Crystal record: Sc3Sb2Bi (P63/mmc)

This crystal was modelled from Sc3P2Bi (P63/mmc; itself a constructed crystal) by replacing P by Sb.

Method
r2SCAN: meta-GGA DFT (VASP), gave the structure
HSE06: hybrid DFT (VASP), at the r2SCAN geometry
PBEsol: plane-wave DFT (VASP), relaxed for itself
MACE-MPA-0: machine-learned potential, relaxed for itself

Computing times, on virtual CPUs of a shared Intel Xeon server
Method | k-points | One run
r2SCAN (VASP) | 10×10×2 | 4.9 min on 4 CPUs
PBEsol (VASP) | 10×10×2 | 4.5 min on 2 CPUs
TASK (VASP) | 10×10×2 | 42 min on 2 CPUs
HSE06 (VASP) | 10×10×2 | 60 min on 16 CPUs
MACE-MPA-0 | n/a | under 1 s on 1 CPU
One run is the wall time to compute the 12-atom cell from scratch, at fixed geometry with those k-points, plus any analysis of its bands, orbitals and charges, which differs between methods. HSE06 (VASP) takes its exact exchange from every second k-point along each axis.

HSE06 tends to make a metal's bands too wide and its moments too large, so a GGA is often nearer to measurement. The density of states is a broadened average over interpolated bands, and can be 20% or more from the value at the Fermi level itself.

Structure
The crystal is hexagonal, P63/mmc (No. 194), with a = 4.196 Å, c = 20.644 Å. Its sites are Sb 4f (2/3, 1/3, 0.0819); Sc 2a (0, 0, 0), 4f (1/3, 2/3, 0.1623); Bi 2b (0, 0, 1/4).

Properties
Formation energy (eV/atom): r2SCAN gives −1.044, PBEsol gives −0.901, MACE-MPA-0 gives −0.859
Volume per atom (Å³): r2SCAN gives 26.23, PBEsol gives 25.21, MACE-MPA-0 gives 26.21
Bulk modulus (GPa): MACE-MPA-0 gives 64
Density of states within 0.4 eV of E_F (states/eV per atom): r2SCAN gives 0.21, HSE06 gives 0.16, PBEsol gives 0.27

It has no band gap in r2SCAN, and the states at the Fermi level are mainly Sc d. It has none in HSE06 either.

Stability
At 0 K, MACE-MPA-0 finds no imaginary vibration in a supercell of 48 atoms.